Relaxed structures: Cu9In4 with Fe on 4 of 36 Cu sites and Sn on 2 of 16 In sites

The cell and atoms relaxed within their starting symmetry. The learned potential PET-MAD chose the sites of any additives.

The crystal (Cu32Fe4In14Sn2), relaxed in r2SCAN:
{"group": "Cm", "cell": {"a": 12.903, "b": 12.926, "c": 9.108, "beta": 90.6}, "sites": [["Cu", "2a", 0.0011, 0.5, 0.8464], ["Cu", "2a", 0.0025, 0, 0.6463], ["Cu", "2a", 0.0963, 0.5, 0.4013], ["Cu", "2a", 0.1691, 0.5, 0.669], ["Cu", "2a", 0.1728, 0.5, 0.971], ["Cu", "2a", 0.334, 0.5, 0.1673], ["Cu", "2a", 0.3344, 0, 0.9752], ["Cu", "2a", 0.4011, 0, 0.3977], ["Cu", "2a", 0.4978, 0.5, 0.3625], ["Cu", "2a", 0.4997, 0, 0.1471], ["Cu", "4b", 0.0004, 0.3257, 0.0276], ["Cu", "4b", 0.0009, 0.4019, 0.5954], ["Cu", "4b", 0.0021, 0.1645, 0.834], ["Cu", "4b", 0.15, 0.1797, 0.3272], ["Cu", "4b", 0.1702, 0.1824, 0.0047], ["Cu", "4b", 0.1747, 0.1478, 0.6719], ["Cu", "4b", 0.1761, 0.3242, 0.5017], ["Cu", "4b", 0.324, 0.1738, 0.5004], ["Cu", "4b", 0.3256, 0.3528, 0.6731], ["Cu", "4b", 0.3482, 0.3222, 0.3301], ["Cu", "4b", 0.4991, 0.1686, 0.3291], ["Fe", "2a", 0.1671, 0, 0.1656], ["Fe", "2a", 0.3342, 0, 0.6675], ["Fe", "4b", 0.3222, 0.3203, 0.9982], ["In", "2a", 0.1402, 0, 0.8701], ["In", "2a", 0.1909, 0, 0.4615], ["In", "2a", 0.3065, 0.5, 0.4642], ["In", "2a", 0.3681, 0.5, 0.869], ["In", "4b", 0.0002, 0.1912, 0.5328], ["In", "4b", 0.1391, 0.3279, 0.8079], ["In", "4b", 0.1714, 0.3656, 0.1928], ["In", "4b", 0.3258, 0.1398, 0.1879], ["In", "4b", 0.4984, 0.3679, 0.1382], ["Sn", "4b", 0.3639, 0.1722, 0.8059]]}
